Relaxed crystal structures

Pd8Al21 (I41/a), relaxed in r2SCAN:
{"group": "I4_1/a", "origin": 2, "cell": {"a": 12.979, "c": 10.684}, "sites": [["Pd", "16f", 0.0933, 0.1195, 0.9694], ["Pd", "16f", 0.0999, 0.4635, 0.6688], ["Al", "4a", 0, 0.25, 0.125], ["Al", "16f", 0.0088, 0.4679, 0.145], ["Al", "16f", 0.054, 0.1608, 0.7249], ["Al", "16f", 0.0711, 0.1565, 0.3524], ["Al", "16f", 0.0865, 0.498, 0.4267], ["Al", "16f", 0.2105, 0.032, 0.1493]]}

Pd7Al3 (C2/m), relaxed in r2SCAN:
{"group": "C2/m", "cell": {"a": 13.567, "b": 4.061, "c": 5.412, "beta": 104.68}, "sites": [["Pd", "2a", 0, 0, 0], ["Pd", "4i", 0.2071, 0, 0.6399], ["Pd", "4i", 0.3756, 0, 0.116], ["Pd", "4i", 0.4171, 0, 0.643], ["Al", "2c", 0, 0, 0.5], ["Al", "4i", 0.1921, 0, 0.1574]]}

Pd3Al2 (I4/mmm), relaxed in r2SCAN:
{"group": "I4/mmm", "cell": {"a": 3.049, "c": 15.38}, "sites": [["Pd", "2a", 0, 0, 0], ["Pd", "4e", 0, 0, 0.1886], ["Al", "4e", 0, 0, 0.3977]]}

Pd4Al3 (R-3), relaxed in r2SCAN:
{"group": "R-3", "cell": {"a": 11.414, "c": 5.328}, "sites": [["Pd", "3a", 0, 0, 0], ["Pd", "3b", 0, 0, 0.5], ["Pd", "18f", 0.0495, 0.2504, 0.1769], ["Al", "18f", 0.0464, 0.2295, 0.6851]]}

PdAl6 (Cmcm), relaxed in r2SCAN:
{"group": "Cmcm", "cell": {"a": 7.692, "b": 6.399, "c": 9.138}, "sites": [["Pd", "4c", 0, 0.0234, 0.25], ["Al", "8e", 0.1885, 0, 0], ["Al", "8f", 0, 0.3624, 0.1035], ["Al", "8g", 0.1823, 0.6902, 0.25]]}

TcAl6 (Cmcm), relaxed in r2SCAN:
{"group": "Cmcm", "cell": {"a": 7.585, "b": 6.549, "c": 8.957}, "sites": [["Tc", "4c", 0, 0.0423, 0.25], ["Al", "8e", 0.1761, 0, 0], ["Al", "8f", 0, 0.3652, 0.1002], ["Al", "8g", 0.1815, 0.7083, 0.25]]}

Pd2Al (Pnma), relaxed in r2SCAN:
{"group": "Pnma", "cell": {"a": 5.422, "b": 4.068, "c": 7.8}, "sites": [["Pd", "4c", 0.0425, 0.25, 0.2114], ["Pd", "4c", 0.1647, 0.25, 0.5667], ["Al", "4c", 0.1949, 0.25, 0.8951]]}

Pd2Al (Cmmm), relaxed in r2SCAN:
{"group": "Cmmm", "cell": {"a": 11.784, "b": 4.035, "c": 3.64}, "sites": [["Pd", "2a", 0, 0, 0], ["Pd", "2c", 0.5, 0, 0.5], ["Pd", "4h", 0.1735, 0, 0.5], ["Al", "4g", 0.3433, 0, 0]]}

Pd3Al2 (Pnma), relaxed in r2SCAN:
{"group": "Pnma", "cell": {"a": 5.362, "b": 4.09, "c": 13.037}, "sites": [["Pd", "4c", 0.7407, 0.25, 0.2362], ["Pd", "4c", 0.347, 0.25, 0.0428], ["Pd", "4c", -0.0298, 0.25, 0.8624], ["Al", "4c", 0.8446, 0.25, 0.0517], ["Al", "4c", 0.4904, 0.25, 0.841]]}
